Relaxed structures from a DFT study of the reaction Si2H6(g) → SiH3* + SiH3* (dissociative adsorption) at neighbouring atoms of two dimers in one row (bare Si and bare Si) on otherwise H-covered Si(001)-2×1

They can include metastable forms and reference structures, such as a clean host or a free molecule. Learned potentials proposed many of the starting structures, and made any amorphous part.

A slab (H52Si114), relaxed in r2SCAN+rVV10 with the first 64 atoms held:
166
Lattice="15.3748 0 0 0 15.3748 0 0 0 27.5" pbc="T T F"
H 1.922 0.789 6
H 5.766 0.789 6
H 9.609 0.789 6
H 13.453 0.789 6
H 1.922 3.055 6
H 5.766 3.055 6
H 9.609 3.055 6
H 13.453 3.055 6
H 1.922 4.633 6
H 5.766 4.633 6
H 9.609 4.633 6
H 13.453 4.633 6
H 1.922 6.899 6
H 5.766 6.899 6
H 9.609 6.899 6
H 13.453 6.899 6
H 1.922 8.476 6
H 5.766 8.476 6
H 9.609 8.476 6
H 13.453 8.476 6
H 1.922 10.742 6
H 5.766 10.742 6
H 9.609 10.742 6
H 13.453 10.742 6
H 1.922 12.32 6
H 5.766 12.32 6
H 9.609 12.32 6
H 13.453 12.32 6
H 1.922 14.586 6
H 5.766 14.586 6
H 9.609 14.586 6
H 13.453 14.586 6
Si 1.922 1.922 6.968
Si 5.766 1.922 6.968
Si 9.609 1.922 6.968
Si 13.453 1.922 6.968
Si 1.922 5.766 6.968
Si 5.766 5.766 6.968
Si 9.609 5.766 6.968
Si 13.453 5.766 6.968
Si 1.922 9.609 6.968
Si 5.766 9.609 6.968
Si 9.609 9.609 6.968
Si 13.453 9.609 6.968
Si 1.922 13.453 6.968
Si 5.766 13.453 6.968
Si 9.609 13.453 6.968
Si 13.453 13.453 6.968
Si 0 1.922 8.327
Si 3.844 1.922 8.327
Si 7.687 1.922 8.327
Si 11.531 1.922 8.327
Si 0 5.766 8.327
Si 3.844 5.766 8.327
Si 7.687 5.766 8.327
Si 11.531 5.766 8.327
Si 0 9.609 8.327
Si 3.844 9.609 8.327
Si 7.687 9.609 8.327
Si 11.531 9.609 8.327
Si 0 13.453 8.327
Si 3.844 13.453 8.327
Si 7.687 13.453 8.327
Si 11.531 13.453 8.327
Si 3.871 0.001 9.682
Si 7.65 -0.001 9.684
Si 15.339 0.001 9.683
Si 3.882 3.846 9.69
Si 7.656 3.844 9.688
Si 11.56 3.844 9.687
Si 15.34 3.844 9.686
Si 3.875 7.685 9.681
Si 7.653 7.687 9.684
Si 11.566 7.685 9.682
Si 15.342 7.687 9.684
Si 3.877 11.531 9.683
Si 7.657 11.532 9.682
Si 11.572 11.535 9.678
Si 15.344 11.531 9.683
Si 11.558 15.372 9.688
Si 9.618 11.527 10.946
Si 1.918 0.004 10.958
Si 9.599 0.003 10.966
Si 1.922 3.847 10.958
Si 9.607 3.854 10.967
Si 1.923 7.686 10.958
Si 9.612 7.67 10.952
Si 1.924 11.529 10.959
Si 5.759 0.01 11.121
Si 13.45 0.005 11.125
Si 5.773 3.856 11.138
Si 13.449 3.85 11.129
Si 5.758 7.674 11.12
Si 13.454 7.68 11.124
Si 5.768 11.524 11.122
Si 13.456 11.527 11.125
Si 9.635 9.604 12.249
Si 1.92 1.925 12.274
Si 9.605 1.928 12.279
Si 1.923 5.767 12.278
Si 9.587 5.77 12.297
Si 1.928 9.607 12.276
Si 9.612 13.439 12.277
Si 1.916 13.454 12.27
Si 5.765 1.926 12.53
Si 13.448 1.927 12.529
Si 13.436 5.769 12.54
Si 5.766 9.597 12.511
Si 13.458 9.601 12.523
Si 5.74 13.455 12.51
Si 13.458 13.454 12.519
Si 5.795 5.774 12.555
Si 7.808 9.446 13.712
Si 0.106 1.927 13.767
Si 3.732 1.927 13.768
Si 7.794 1.944 13.775
Si 11.418 1.936 13.772
Si 0.104 5.768 13.766
Si 3.743 5.769 13.764
Si 11.401 5.789 13.782
Si 7.813 5.865 13.83
Si 0.112 9.604 13.764
Si 3.743 9.604 13.77
Si 11.431 9.557 13.761
Si 0.107 13.455 13.768
Si 3.724 13.457 13.769
Si 7.758 13.493 13.765
Si 11.432 13.462 13.766
Si 8.471 11.455 14.668
Si 10.857 11.506 14.941
Si 0.714 0.004 14.986
Si 3.122 0.006 14.987
Si 8.415 0.02 14.998
Si 10.821 0.006 14.988
Si 0.717 3.848 14.987
Si 3.126 3.85 14.987
Si 8.388 3.882 14.988
Si 10.799 3.858 14.989
Si 0.72 7.686 14.99
Si 3.129 7.684 14.991
Si 10.717 7.688 15.012
Si 0.712 11.529 14.98
Si 3.119 11.53 14.981
Si 8.294 7.724 15.263
H 11.389 7.705 16.349
H 0.179 -0.001 16.381
H 3.658 -0.001 16.381
H 0.183 3.844 16.381
H 3.659 3.844 16.381
H 7.873 3.836 16.39
H 11.338 3.842 16.382
H 0.182 7.692 16.383
H 3.665 7.691 16.385
H 5.91 10.066 16.379
H 8.077 11.198 16.356
H 0.183 11.53 16.377
H 3.637 11.544 16.382
H 11.216 11.515 16.39
H 7.874 15.365 16.39
H 11.351 15.368 16.385
Si 6.969 10.559 17.287
H 6.52 11.818 17.939
H 9.425 8.866 18.345
H 7.261 7.735 18.596
Si 7.999 9.012 18.707
H 7.917 9.535 20.1

A slab (H52Si114), relaxed in r2SCAN+rVV10 with the first 64 atoms held:
166
Lattice="15.3748 0 0 0 15.3748 0 0 0 27.5" pbc="T T F"
H 1.922 0.789 6
H 5.766 0.789 6
H 9.609 0.789 6
H 13.453 0.789 6
H 1.922 3.055 6
H 5.766 3.055 6
H 9.609 3.055 6
H 13.453 3.055 6
H 1.922 4.633 6
H 5.766 4.633 6
H 9.609 4.633 6
H 13.453 4.633 6
H 1.922 6.899 6
H 5.766 6.899 6
H 9.609 6.899 6
H 13.453 6.899 6
H 1.922 8.476 6
H 5.766 8.476 6
H 9.609 8.476 6
H 13.453 8.476 6
H 1.922 10.742 6
H 5.766 10.742 6
H 9.609 10.742 6
H 13.453 10.742 6
H 1.922 12.32 6
H 5.766 12.32 6
H 9.609 12.32 6
H 13.453 12.32 6
H 1.922 14.586 6
H 5.766 14.586 6
H 9.609 14.586 6
H 13.453 14.586 6
Si 1.922 1.922 6.968
Si 5.766 1.922 6.968
Si 9.609 1.922 6.968
Si 13.453 1.922 6.968
Si 1.922 5.766 6.968
Si 5.766 5.766 6.968
Si 9.609 5.766 6.968
Si 13.453 5.766 6.968
Si 1.922 9.609 6.968
Si 5.766 9.609 6.968
Si 9.609 9.609 6.968
Si 13.453 9.609 6.968
Si 1.922 13.453 6.968
Si 5.766 13.453 6.968
Si 9.609 13.453 6.968
Si 13.453 13.453 6.968
Si 0 1.922 8.327
Si 3.844 1.922 8.327
Si 7.687 1.922 8.327
Si 11.531 1.922 8.327
Si 0 5.766 8.327
Si 3.844 5.766 8.327
Si 7.687 5.766 8.327
Si 11.531 5.766 8.327
Si 0 9.609 8.327
Si 3.844 9.609 8.327
Si 7.687 9.609 8.327
Si 11.531 9.609 8.327
Si 0 13.453 8.327
Si 3.844 13.453 8.327
Si 7.687 13.453 8.327
Si 11.531 13.453 8.327
Si 3.876 0 9.683
Si 7.655 0 9.684
Si 11.566 0.001 9.681
Si 15.343 0.001 9.682
Si 3.876 3.843 9.683
Si 7.655 3.844 9.683
Si 11.566 3.843 9.682
Si 15.343 3.843 9.683
Si 3.877 7.687 9.684
Si 7.657 7.689 9.687
Si 11.562 7.688 9.685
Si 15.342 7.687 9.683
Si 3.876 11.531 9.684
Si 7.656 11.53 9.687
Si 11.56 11.53 9.687
Si 15.341 11.531 9.684
Si 1.922 0 10.957
Si 9.613 0.001 10.953
Si 1.922 3.844 10.958
Si 9.611 3.841 10.954
Si 1.922 7.688 10.958
Si 9.609 7.692 10.966
Si 1.921 11.53 10.959
Si 9.606 11.529 10.97
Si 5.764 0.001 11.124
Si 13.454 0.002 11.121
Si 5.764 3.842 11.124
Si 13.455 3.842 11.123
Si 5.764 7.689 11.127
Si 13.453 7.686 11.123
Si 5.764 11.532 11.127
Si 13.452 11.531 11.125
Si 1.922 1.922 12.274
Si 9.61 1.921 12.27
Si 1.921 5.766 12.274
Si 9.614 5.765 12.27
Si 1.923 9.609 12.276
Si 9.618 9.609 12.3
Si 1.921 13.453 12.273
Si 9.611 13.456 12.275
Si 5.766 1.921 12.528
Si 13.452 1.922 12.525
Si 5.759 5.765 12.523
Si 13.455 5.763 12.523
Si 5.753 9.611 12.53
Si 13.455 9.607 12.524
Si 5.76 13.454 12.526
Si 13.452 13.458 12.521
Si 0.108 1.922 13.766
Si 3.734 1.922 13.768
Si 7.799 1.921 13.765
Si 11.421 1.921 13.765
Si 0.108 5.765 13.766
Si 3.732 5.766 13.769
Si 7.79 5.754 13.755
Si 11.426 5.762 13.763
Si 0.107 9.607 13.764
Si 3.728 9.611 13.779
Si 7.773 9.616 13.781
Si 11.44 9.61 13.783
Si 0.105 13.456 13.762
Si 3.731 13.453 13.77
Si 7.79 13.463 13.76
Si 11.427 13.457 13.764
Si 8.426 7.682 14.919
Si 8.434 11.541 14.93
Si 0.715 0 14.985
Si 3.124 0.001 14.988
Si 8.406 0.002 14.989
Si 10.814 0 14.987
Si 0.716 3.843 14.986
Si 3.125 3.844 14.987
Si 8.406 3.841 14.985
Si 10.814 3.843 14.985
Si 0.713 7.686 14.986
Si 3.121 7.685 14.993
Si 10.824 7.681 14.986
Si 0.703 11.533 14.981
Si 3.109 11.535 14.989
Si 10.829 11.537 14.987
H 5.785 9.677 16.147
H 0.178 -0.001 16.378
H 3.658 0 16.382
H 7.871 0.003 16.383
H 11.352 0.003 16.38
H 0.18 3.843 16.379
H 3.66 3.844 16.381
H 7.869 3.844 16.378
H 11.349 3.844 16.378
H 0.175 7.686 16.379
H 3.652 7.679 16.388
H 11.341 7.664 16.385
H 0.167 11.533 16.375
H 3.619 11.545 16.392
H 11.346 11.551 16.386
H 9.275 9.576 17.349
Si 6.119 10.139 17.521
H 6.164 11.624 17.534
Si 8.151 9.252 18.268
H 8.068 7.778 18.431
H 5.026 9.697 18.428
H 8.459 9.847 19.597
